Relaxed structures: bilayer Sr2CuO2Br2

The layers stand free in vacuum.

One layer alone (2 Br, 1 Cu, 2 O and 2 Sr atoms), relaxed in r2SCAN+rVV10:
7
Lattice="3.9492 0 0 0 3.9492 0 0 0 29.16" pbc="T T F"
Br 0 0 15.817
Sr 1.975 1.975 17.273
Cu 0 0 18.949
O 1.975 0 18.948
O 0 1.975 18.948
Sr 1.975 1.975 20.621
Br 0 0 22.078
